Relaxed structures: GaAs/In0.5625Al0.4375As on In0.4375Al0.5625As(001)

Each layer is strained to the substrate's lattice, and an alloy is one quasirandom cell.

Bulk GaAs, strained in its (001) plane (GaAs), relaxed in r2SCAN+rVV10:
{"group": "I-4m2", "cell": {"a": 4.137, "c": 5.47}, "sites": [["As", "2d", 0, 0.5, 0.75], ["Ga", "2a", 0, 0, 0]]}

Bulk In0.5625Al0.4375As, strained in its (001) plane (7 Al, 16 As and 9 In atoms), relaxed in r2SCAN+rVV10:
32
Lattice="8.2731 0 0 0 8.2731 0 0 0 11.884" pbc="T T T"
Al 4.172 4.169 0.791
In 8.238 4.17 0.799
In 4.172 8.236 0.796
In 8.235 8.231 0.802
As 2.167 4.251 2.206
As 6.105 4.138 2.319
As 2.068 8.167 2.346
As 6.202 0 2.459
In 2.083 2.119 3.74
Al 6.189 2.116 3.745
Al 2.083 6.156 3.734
Al 6.189 6.159 3.74
As 4.136 6.103 5.111
As 8.272 6.09 5.086
As 4.247 2.166 5.224
As 8.164 2.174 5.198
Al 4.168 4.171 6.63
Al 8.241 4.169 6.626
In 4.172 8.237 6.63
In 8.233 8.236 6.627
As 2.069 4.141 7.939
As 2.075 0.004 8.144
As 6.203 4.252 8.054
As 6.192 8.17 8.26
In 2.093 2.132 9.629
In 6.184 2.128 9.629
In 2.091 6.148 9.629
Al 6.187 6.154 9.629
As 4.25 6.09 11.143
As 8.167 6.19 11.052
As 0.003 2.073 11.168
As 4.139 2.175 11.259

A superlattice of the two layers (11 Al, 48 As, 24 Ga and 13 In atoms), relaxed in r2SCAN:
96
Lattice="8.2731 0 0 0 8.2731 0 0 0 34.2364" pbc="T T T"
Ga 4.149 4.152 0.644
Ga 8.261 4.151 0.63
Ga 4.148 8.259 0.643
Ga 8.261 8.26 0.603
As 2.059 0 1.983
As 2.065 4.137 1.993
As 6.208 4.154 2.022
As 6.213 8.257 2.012
Ga 2.065 2.068 3.362
Ga 6.208 2.068 3.367
Ga 2.065 6.206 3.364
Ga 6.209 6.206 3.396
As 0.001 2.068 4.74
As 4.135 2.067 4.736
As 4.13 6.207 4.745
As 0.007 6.206 4.75
Ga 0.003 0.002 6.113
Ga 4.134 0.002 6.113
Ga 0.002 4.135 6.113
Ga 4.134 4.135 6.112
As 2.068 0.001 7.484
As 6.206 0 7.481
As 2.066 4.135 7.486
As 6.207 4.136 7.483
Ga 2.066 2.067 8.853
Ga 6.207 2.066 8.853
Ga 2.066 6.206 8.854
Ga 6.207 6.206 8.855
As 0.002 2.061 10.23
As 4.135 2.068 10.215
As 0.001 6.211 10.235
As 4.136 6.205 10.22
Ga 0.002 0.002 11.622
Ga 4.135 0.003 11.585
Ga 0.002 4.133 11.593
Ga 4.135 4.133 11.584
As 6.201 4.129 12.949
As 2.091 0.002 12.984
As 6.183 0.007 12.972
As 2.072 4.133 12.962
Ga 6.186 2.078 14.347
Ga 2.089 6.195 14.343
Ga 6.186 6.196 14.313
Ga 2.089 2.077 14.353
As 8.257 6.217 15.64
As 8.271 2.052 15.672
As 4.156 6.121 15.731
As 4.14 2.151 15.763
In 8.25 4.148 17.214
Al 4.154 4.151 17.212
In 4.157 8.259 17.263
In 8.249 8.256 17.267
As 2.164 4.229 18.648
As 6.104 4.134 18.729
As 2.067 8.184 18.823
As 6.202 0.004 18.903
In 2.083 2.126 20.216
Al 6.189 2.122 20.182
Al 2.082 6.149 20.17
Al 6.189 6.153 20.167
As 4.138 6.097 21.545
As 8.269 6.085 21.522
As 4.258 2.167 21.676
As 8.153 2.176 21.65
Al 4.17 4.172 23.075
Al 8.238 4.171 23.07
In 4.172 8.23 23.073
In 8.23 8.231 23.072
As 2.069 4.143 24.38
As 6.203 4.256 24.496
As 2.074 0.004 24.592
As 6.191 8.17 24.711
In 2.093 2.139 26.076
In 6.186 2.136 26.074
In 2.092 6.144 26.078
Al 6.189 6.149 26.074
As 8.165 6.171 27.499
As 0.002 2.088 27.621
As 4.254 6.076 27.588
As 4.141 2.188 27.71
Al 4.176 4.172 29.148
In 4.177 8.233 29.099
In 8.23 8.227 29.109
In 8.234 4.172 29.164
As 2.171 4.262 30.569
As 2.069 8.153 30.631
As 6.1 4.142 30.702
As 6.2 8.271 30.763
In 2.088 2.086 32.035
Al 6.186 2.082 32.087
Al 2.088 6.191 32.078
Al 6.186 6.193 32.093
As 0.002 6.188 33.439
As 8.19 2.084 33.508
As 4.135 6.207 33.48
As 4.221 2.068 33.55
